Relaxed structures from a DFT study of CH3CH(CH3)NC(CH3)N adsorbed on Al/Co-terminated CoAl(110)

They can include metastable forms and reference structures, such as a clean host or a free molecule. Learned potentials proposed many of the starting structures, and made any amorphous part.

A slab (Al32C5Co32H10N2), relaxed in rev-vdW-DF2 with the first 32 atoms held:
81
Lattice="9.8332 0 0 -3.2777 9.2708 0 0 0 25" pbc="T T F"
Al 0 0 6
Co 2.458 0 6
Al 4.917 0 6
Co 7.375 0 6
Co -0.819 2.318 6
Al 1.639 2.318 6
Co 4.097 2.318 6
Al 6.555 2.318 6
Al -1.639 4.635 6
Co 0.819 4.635 6
Al 3.278 4.635 6
Co 5.736 4.635 6
Co -2.458 6.953 6
Al 0 6.953 6
Co 2.458 6.953 6
Al 4.917 6.953 6
Co 0.819 1.159 8.007
Al 3.278 1.159 8.007
Co 5.736 1.159 8.007
Al 8.194 1.159 8.007
Al 0 3.477 8.007
Co 2.458 3.477 8.007
Al 4.917 3.477 8.007
Co 7.375 3.477 8.007
Co -0.819 5.794 8.007
Al 1.639 5.794 8.007
Co 4.097 5.794 8.007
Al 6.555 5.794 8.007
Al -1.639 8.112 8.007
Co 0.819 8.112 8.007
Al 3.278 8.112 8.007
Co 5.736 8.112 8.007
Al 0.001 0 10.031
Al 4.915 0 10.01
Co 7.376 0.013 10.03
Al 1.64 2.318 9.997
Co 4.108 2.335 10.018
Al 6.558 2.317 9.982
Co 9.011 2.312 10.021
Al -1.639 4.635 10.008
Co 0.817 4.639 9.999
Al 3.268 4.642 10.02
Co 5.724 4.619 10.024
Co -2.453 6.947 9.994
Al 0.002 6.95 10.018
Co 2.453 6.954 9.998
Al 4.917 6.955 10.001
Co -0.812 9.264 9.991
Co 0.867 1.165 11.931
Co 5.842 1.161 11.936
Co 2.443 3.444 11.93
Co 7.411 3.352 11.939
Co -0.818 5.772 11.939
Co 4.119 5.818 11.93
Co 0.835 8.109 11.941
Co 5.74 8.083 11.937
Al 3.31 1.152 12.104
Al 0.009 3.463 12.14
Al 1.657 5.779 12.128
Al 6.567 5.767 12.112
Al -1.634 8.104 12.112
Al 3.291 8.106 12.125
Al 4.812 3.548 12.253
Al 8.35 1.094 12.522
N 6.15 2.633 13.223
N 7.728 1.44 14.408
C 6.549 2.036 14.386
H 0.508 0.859 14.866
H 5.365 8.159 14.863
H 4.613 2.355 15.226
C 8.306 0.892 15.644
C 5.633 2.145 15.573
H 3.78 8.365 15.642
C -0.049 1.28 15.72
H 0.076 2.373 15.696
C 4.843 8.644 15.704
H 5.631 1.234 16.185
H 5.952 2.987 16.21
H 7.79 1.348 16.506
H 0.397 0.892 16.648
H 5.255 8.247 16.644

A slab (Al32C5Co32H10N2), relaxed in rev-vdW-DF2 with the first 32 atoms held:
81
Lattice="9.8332 0 0 -3.2777 9.2708 0 0 0 25" pbc="T T F"
Al 0 0 6
Co 2.458 0 6
Al 4.917 0 6
Co 7.375 0 6
Co -0.819 2.318 6
Al 1.639 2.318 6
Co 4.097 2.318 6
Al 6.555 2.318 6
Al -1.639 4.635 6
Co 0.819 4.635 6
Al 3.278 4.635 6
Co 5.736 4.635 6
Co -2.458 6.953 6
Al 0 6.953 6
Co 2.458 6.953 6
Al 4.917 6.953 6
Co 0.819 1.159 8.007
Al 3.278 1.159 8.007
Co 5.736 1.159 8.007
Al 8.194 1.159 8.007
Al 0 3.477 8.007
Co 2.458 3.477 8.007
Al 4.917 3.477 8.007
Co 7.375 3.477 8.007
Co -0.819 5.794 8.007
Al 1.639 5.794 8.007
Co 4.097 5.794 8.007
Al 6.555 5.794 8.007
Al -1.639 8.112 8.007
Co 0.819 8.112 8.007
Al 3.278 8.112 8.007
Co 5.736 8.112 8.007
Al 0 -0.001 10.008
Co 2.455 0.003 9.999
Al 4.906 0.006 10.02
Co -0.815 2.312 9.994
Al 1.64 2.315 10.018
Co 4.092 2.318 9.997
Al 6.556 2.32 10
Al -1.639 4.636 10.03
Co 0.827 4.629 9.991
Al 3.276 4.636 10.01
Co 5.737 4.649 10.03
Co 7.372 6.948 10.021
Al 0.001 6.953 9.997
Co 2.469 6.971 10.018
Al 4.919 6.953 9.982
Co 4.085 9.255 10.024
Co 0.821 1.137 11.939
Co 5.757 1.183 11.929
Co 7.378 3.449 11.936
Co 2.473 3.474 11.941
Co -0.774 5.801 11.931
Co 4.202 5.797 11.936
Co 5.773 7.987 11.939
Co 0.803 8.08 11.93
Al 3.295 1.143 12.128
Al 8.205 1.132 12.112
Al 0.005 3.469 12.112
Al 4.929 3.471 12.124
Al 1.67 5.788 12.104
Al -1.63 8.097 12.142
Al 3.172 8.185 12.251
Al 6.71 5.728 12.527
N 4.51 7.271 13.221
N 6.078 6.07 14.411
C 4.902 6.672 14.385
H 6.927 3.492 14.871
H -1.16 5.417 14.875
H 2.968 7.016 15.221
H 5.341 3.741 15.635
C 6.638 5.505 15.648
C 3.983 6.785 15.569
C 6.411 3.992 15.707
C -1.707 5.852 15.728
H -1.552 6.94 15.707
H 3.963 5.868 16.172
H 4.315 7.614 16.216
H 6.132 5.975 16.508
H 6.804 3.585 16.651
H -1.275 5.449 16.656

A slab (Al32C5Co32H10N2), relaxed in rev-vdW-DF2 with the first 32 atoms held:
81
Lattice="9.8332 0 0 -3.2777 9.2708 0 0 0 25" pbc="T T F"
Al 0 0 6
Co 2.458 0 6
Al 4.917 0 6
Co 7.375 0 6
Co -0.819 2.318 6
Al 1.639 2.318 6
Co 4.097 2.318 6
Al 6.555 2.318 6
Al -1.639 4.635 6
Co 0.819 4.635 6
Al 3.278 4.635 6
Co 5.736 4.635 6
Co -2.458 6.953 6
Al 0 6.953 6
Co 2.458 6.953 6
Al 4.917 6.953 6
Co 0.819 1.159 8.007
Al 3.278 1.159 8.007
Co 5.736 1.159 8.007
Al 8.194 1.159 8.007
Al 0 3.477 8.007
Co 2.458 3.477 8.007
Al 4.917 3.477 8.007
Co 7.375 3.477 8.007
Co -0.819 5.794 8.007
Al 1.639 5.794 8.007
Co 4.097 5.794 8.007
Al 6.555 5.794 8.007
Al -1.639 8.112 8.007
Co 0.819 8.112 8.007
Al 3.278 8.112 8.007
Co 5.736 8.112 8.007
Co 2.47 0.017 10.023
Co -0.822 2.334 9.971
Al 1.631 2.332 10.014
Al 6.555 2.314 10.044
Al -1.639 4.639 10.012
Co 0.816 4.643 9.995
Al 3.283 4.637 9.995
Co 5.741 4.627 9.996
Co -2.454 6.948 9.985
Al 4.916 6.943 10.019
Al -0.006 6.952 10.003
Co 2.452 6.954 10.013
Al -3.276 9.268 9.974
Al 1.645 9.264 10.019
Co 4.076 9.259 10.039
Co 4.116 2.287 10.057
Co 0.757 1.134 11.903
Co 2.47 3.543 11.921
Co -0.816 5.796 11.936
Co 4.099 5.76 11.937
Co 5.773 8.128 11.904
Al 8.223 1.194 12
Co 7.392 3.507 11.951
Co 0.889 8.09 11.96
Co 5.751 1.094 12.125
Al 0.024 3.479 12.128
Al 4.927 3.481 12.124
Al 6.55 5.81 12.132
Al -1.637 8.11 12.093
Al 3.073 1.275 12.185
Al 1.647 5.805 12.156
Al 3.353 8.012 12.276
N 4.222 0.224 13.212
N 3.122 9.197 13.895
C 5.212 0.577 14.079
H 5.108 8.849 14.244
H 7.903 2.086 14.761
C 4.25 9.199 14.863
H 3.884 1.904 15.077
C 4.884 1.482 15.235
H 5.602 2.302 15.341
H 3.81 7.14 15.414
C 7.952 1.258 15.487
H 9 1.17 15.811
C 3.985 8.109 15.904
H 4.872 0.906 16.175
H 7.35 1.524 16.366
H 3.108 8.351 16.524
H 4.858 8.013 16.566

A slab (Al32C5Co32H10N2), relaxed in rev-vdW-DF2 with the first 32 atoms held:
81
Lattice="9.8332 0 0 -3.2777 9.2708 0 0 0 25" pbc="T T F"
Al 0 0 6
Co 2.458 0 6
Al 4.917 0 6
Co 7.375 0 6
Co -0.819 2.318 6
Al 1.639 2.318 6
Co 4.097 2.318 6
Al 6.555 2.318 6
Al -1.639 4.635 6
Co 0.819 4.635 6
Al 3.278 4.635 6
Co 5.736 4.635 6
Co -2.458 6.953 6
Al 0 6.953 6
Co 2.458 6.953 6
Al 4.917 6.953 6
Co 0.819 1.159 8.007
Al 3.278 1.159 8.007
Co 5.736 1.159 8.007
Al 8.194 1.159 8.007
Al 0 3.477 8.007
Co 2.458 3.477 8.007
Al 4.917 3.477 8.007
Co 7.375 3.477 8.007
Co -0.819 5.794 8.007
Al 1.639 5.794 8.007
Co 4.097 5.794 8.007
Al 6.555 5.794 8.007
Al -1.639 8.112 8.007
Co 0.819 8.112 8.007
Al 3.278 8.112 8.007
Co 5.736 8.112 8.007
Co 7.388 0.016 10.018
Al 1.641 2.319 10
Co 4.11 2.323 10.03
Al 6.554 2.32 9.982
Co 9.002 2.301 10.024
Al -1.639 4.635 10.008
Co 0.812 4.638 9.994
Al 3.278 4.636 10.03
Co 5.732 4.631 10.021
Co -2.454 6.951 9.999
Al -0.003 6.954 10.018
Co 2.45 6.958 9.991
Al 4.916 6.954 9.997
Al -3.268 9.263 10.02
Co -0.817 9.266 9.997
Al 1.639 9.269 10.01
Co 0.835 1.187 11.929
Co 5.703 1.258 11.936
Co 2.43 3.47 11.936
Co 7.244 3.469 11.939
Co -0.841 5.788 11.939
Co 4.088 5.84 11.931
Co 0.812 8.125 11.941
Co 5.711 8.085 11.93
Al 3.268 1.168 12.123
Al -0.03 3.478 12.112
Al 1.63 5.796 12.112
Al 6.539 5.798 12.142
Al -1.66 8.123 12.128
Al 3.261 8.139 12.104
Al 8.298 1.083 12.251
Al 4.803 3.601 12.525
N 6.991 2.041 13.22
C 6.289 2.205 14.382
N 5.332 3.116 14.409
H 2.618 3.05 14.864
H 3.843 5.34 14.875
H 7.251 0.49 15.214
C 6.694 1.368 15.564
H 3.384 1.637 15.625
C 4.61 3.452 15.645
C 3.261 2.729 15.7
C 4.436 4.969 15.728
H 5.409 5.482 15.71
H 5.832 1.041 16.159
H 7.362 1.953 16.218
H 5.221 3.131 16.506
H 2.744 2.959 16.643
H 3.91 5.239 16.655

A slab (Al32C5Co32H10N2), relaxed in rev-vdW-DF2 with the first 32 atoms held:
81
Lattice="9.8332 0 0 -3.2777 9.2708 0 0 0 25" pbc="T T F"
Al 0 0 6
Co 2.458 0 6
Al 4.917 0 6
Co 7.375 0 6
Co -0.819 2.318 6
Al 1.639 2.318 6
Co 4.097 2.318 6
Al 6.555 2.318 6
Al -1.639 4.635 6
Co 0.819 4.635 6
Al 3.278 4.635 6
Co 5.736 4.635 6
Co -2.458 6.953 6
Al 0 6.953 6
Co 2.458 6.953 6
Al 4.917 6.953 6
Co 0.819 1.159 8.007
Al 3.278 1.159 8.007
Co 5.736 1.159 8.007
Al 8.194 1.159 8.007
Al 0 3.477 8.007
Co 2.458 3.477 8.007
Al 4.917 3.477 8.007
Co 7.375 3.477 8.007
Co -0.819 5.794 8.007
Al 1.639 5.794 8.007
Co 4.097 5.794 8.007
Al 6.555 5.794 8.007
Al -1.639 8.112 8.007
Co 0.819 8.112 8.007
Al 3.278 8.112 8.007
Co 5.736 8.112 8.007
Al 0.01 0.02 10.041
Co 2.464 0.014 10.019
Co 7.39 0.001 9.991
Al 1.625 2.307 10
Al 6.552 2.32 9.988
Co 9.008 2.315 10.004
Co 0.816 4.635 9.996
Al 3.269 4.627 10.045
Co 5.704 4.63 10.028
Al 8.17 4.649 10.011
Co 2.467 6.944 9.993
Al -0.01 6.953 9.983
Al 4.917 6.96 10.02
Co 7.364 6.973 9.993
Al 1.658 9.263 10.001
Co 4.089 2.33 10.057
Co 5.799 1.183 11.906
Co 7.281 3.482 11.926
Co -0.854 5.862 11.929
Co 0.8 8.049 11.903
Co 2.25 3.507 11.975
Co 4.079 5.829 11.957
Co 5.733 8.143 11.954
Al 3.443 1.018 12.09
Co 0.797 1.321 12.062
Al -0.167 3.576 12.089
Al 1.583 5.815 12.09
Al 6.55 5.811 12.091
Al 3.253 8.141 12.105
Al -1.656 8.152 12.121
Al 8.203 1.189 12.155
Al 4.866 3.415 12.346
N 2.263 1.934 13.179
C 2.538 2.958 14.04
N 3.829 3.453 14.064
H 4.509 6.092 14.232
H 6.399 4.274 14.719
H 0.562 2.888 14.84
C 1.556 3.238 15.149
C 4.017 5.694 15.149
H 2.945 5.925 15.078
C 4.28 4.193 15.264
H 1.496 4.299 15.423
C 5.756 3.894 15.529
H 5.928 2.811 15.609
H 1.842 2.662 16.047
H 4.437 6.243 16.006
H 3.705 3.809 16.124
H 6.073 4.377 16.466
